Relaxed structures: Ag(111) on TiAl-ended Ti3AlN(111) (antiperovskite structure)

The metal film is strained to fit the substrate, and the learned potential PET-MAD placed it. DFT then relaxed the substrate's upper half and the film's two nearest planes, with the rest of the film rigid.

The substrate's slab alone (12 Al, 12 N and 36 Ti atoms), relaxed in r2SCAN+rVV10:
60
Lattice="-8.7074 -5.0272 0 0 -10.0544 0 0 0 28.7339" pbc="T T F"
N -5.808 -13.402 5.5
N -2.906 -8.375 5.5
N -0.003 -3.348 5.5
Ti -7.288 -14.258 6.322
Ti -5.807 -11.692 6.321
Ti -7.23 -9.23 6.323
Ti -4.386 -9.23 6.322
Ti -1.425 -9.23 6.323
Ti -2.905 -6.665 6.321
Ti -4.327 -4.203 6.323
Ti -1.483 -4.203 6.322
Ti -0.002 -1.638 6.321
Al -2.904 -11.728 6.433
Al -5.807 -6.7 6.433
Al -0.002 -6.7 6.433
N -5.807 -10.053 7.549
N -0.002 -10.053 7.549
N -2.904 -5.025 7.549
Ti -7.256 -10.892 8.767
Ti -4.354 -10.892 8.767
Ti -5.805 -8.379 8.767
Al -2.902 -8.379 8.767
Ti 0 -8.379 8.767
Ti -7.256 -5.865 8.767
Ti -4.354 -5.865 8.767
Ti -1.451 -5.865 8.767
Al -5.805 -3.352 8.767
Ti -2.902 -3.351 8.767
Al 0 -3.351 8.767
Ti -1.451 -0.838 8.767
N -8.704 -11.726 9.956
N -2.908 -11.729 9.956
N -5.804 -6.709 9.956
Ti -7.266 -12.578 11.14
Ti -2.884 -10.062 11.143
Ti -1.459 -7.551 11.108
Ti -7.261 -7.524 11.142
Ti -5.809 -5.016 11.107
Ti -1.437 -2.52 11.105
Al -5.801 -10.057 11.184
Al -0.001 -10.054 11.187
Ti -4.364 -7.519 11.164
Al -2.904 -5.029 11.184
Ti -0.014 -5.05 11.166
Ti -4.326 -2.519 11.165
N -8.704 -8.389 12.333
N -2.911 -8.378 12.329
N -5.799 -3.347 12.329
Ti -5.827 -11.744 13.443
Ti -7.245 -9.193 13.434
Ti -4.332 -9.231 13.444
Ti -1.416 -9.151 13.441
Ti -2.798 -6.697 13.441
Ti -7.222 -4.252 13.435
Ti -4.401 -4.287 13.44
Ti -1.517 -4.101 13.435
Ti -0.079 -1.671 13.431
Al -8.685 -11.724 13.662
Al -2.917 -11.717 13.663
Al -5.812 -6.725 13.663

The substrate's slab alone (12 Al, 12 N and 36 Ti atoms), relaxed in r2SCAN+rVV10:
60
Lattice="-8.7074 -5.0272 0 0 -10.0544 0 0 0 28.7339" pbc="T T F"
N -5.808 -13.402 5.5
N -2.906 -8.375 5.5
N -0.003 -3.348 5.5
Ti -7.288 -14.258 6.322
Ti -5.807 -11.692 6.321
Ti -7.23 -9.23 6.323
Ti -4.386 -9.23 6.322
Ti -1.425 -9.23 6.323
Ti -2.905 -6.665 6.321
Ti -4.327 -4.203 6.323
Ti -1.483 -4.203 6.322
Ti -0.002 -1.638 6.321
Al -2.904 -11.728 6.433
Al -5.807 -6.7 6.433
Al -0.002 -6.7 6.433
N -5.807 -10.053 7.549
N -0.002 -10.053 7.549
N -2.904 -5.025 7.549
Ti -7.256 -10.892 8.767
Ti -4.354 -10.892 8.767
Ti -5.805 -8.379 8.767
Al -2.902 -8.379 8.767
Ti 0 -8.379 8.767
Ti -7.256 -5.865 8.767
Ti -4.354 -5.865 8.767
Ti -1.451 -5.865 8.767
Al -5.805 -3.352 8.767
Ti -2.902 -3.351 8.767
Al 0 -3.351 8.767
Ti -1.451 -0.838 8.767
N -5.805 -6.703 9.952
N 0 -6.703 9.952
N -2.902 -1.676 9.952
Ti -7.261 -12.564 11.135
Ti -4.35 -12.564 11.135
Ti -2.903 -10.059 11.134
Ti -7.252 -7.536 11.135
Ti -4.359 -7.537 11.135
Ti -1.447 -7.536 11.135
Ti -5.806 -5.032 11.134
Ti -0.001 -5.032 11.134
Ti -1.456 -2.51 11.135
Al -5.806 -10.053 11.184
Al -0.001 -10.053 11.184
Al -2.904 -5.026 11.184
N -5.806 -13.405 12.323
N -2.904 -8.377 12.323
N -0.001 -3.35 12.323
Ti -7.26 -14.24 13.438
Ti -5.808 -11.725 13.435
Ti -7.259 -9.213 13.44
Ti -4.358 -9.213 13.438
Ti -1.454 -9.213 13.44
Ti -2.906 -6.698 13.435
Ti -4.357 -4.186 13.44
Ti -1.456 -4.186 13.438
Ti -0.003 -1.671 13.435
Al -2.905 -11.726 13.659
Al -5.808 -6.699 13.659
Al -0.003 -6.699 13.659

The strained film alone (52 Ag atoms), relaxed in r2SCAN+rVV10:
52
Lattice="-8.7074 -5.0272 0 0 -10.0544 0 0 0 28.7339" pbc="T T F"
Ag -6.734 -12.973 15.663
Ag -4.725 -11.039 15.663
Ag -7.404 -10.266 15.663
Ag -0.036 -9.879 15.663
Ag -2.715 -9.106 15.663
Ag -5.394 -8.332 15.663
Ag -8.074 -7.559 15.663
Ag -0.706 -7.172 15.663
Ag -3.385 -6.399 15.663
Ag -6.064 -5.625 15.663
Ag -1.376 -4.465 15.663
Ag -4.055 -3.692 15.663
Ag -2.045 -1.758 15.663
Ag -8.297 -13.36 18.089
Ag -6.287 -11.426 18.089
Ag -1.599 -10.266 18.089
Ag -4.278 -9.493 18.089
Ag -6.957 -8.719 18.089
Ag -2.269 -7.559 18.089
Ag -4.948 -6.786 18.089
Ag -7.627 -6.012 18.089
Ag -0.259 -5.625 18.089
Ag -2.938 -4.852 18.089
Ag -5.618 -4.079 18.089
Ag -0.929 -2.919 18.089
Ag -3.608 -2.145 18.089
Ag -5.17 -12.585 20.504
Ag -7.849 -11.812 20.504
Ag -3.16 -10.652 20.504
Ag -5.839 -9.878 20.504
Ag -8.519 -9.105 20.504
Ag -1.151 -8.718 20.504
Ag -3.83 -7.945 20.504
Ag -6.509 -7.171 20.504
Ag -1.821 -6.011 20.504
Ag -4.5 -5.238 20.504
Ag -7.179 -4.465 20.504
Ag -2.49 -3.304 20.504
Ag -0.481 -1.371 20.504
Ag -6.732 -12.972 22.857
Ag -4.723 -11.039 22.857
Ag -7.402 -10.265 22.857
Ag -0.035 -9.878 22.857
Ag -2.714 -9.105 22.857
Ag -5.393 -8.332 22.857
Ag -8.072 -7.558 22.857
Ag -0.704 -7.171 22.857
Ag -3.384 -6.398 22.857
Ag -6.063 -5.625 22.857
Ag -1.374 -4.465 22.857
Ag -4.053 -3.691 22.857
Ag -2.044 -1.758 22.857
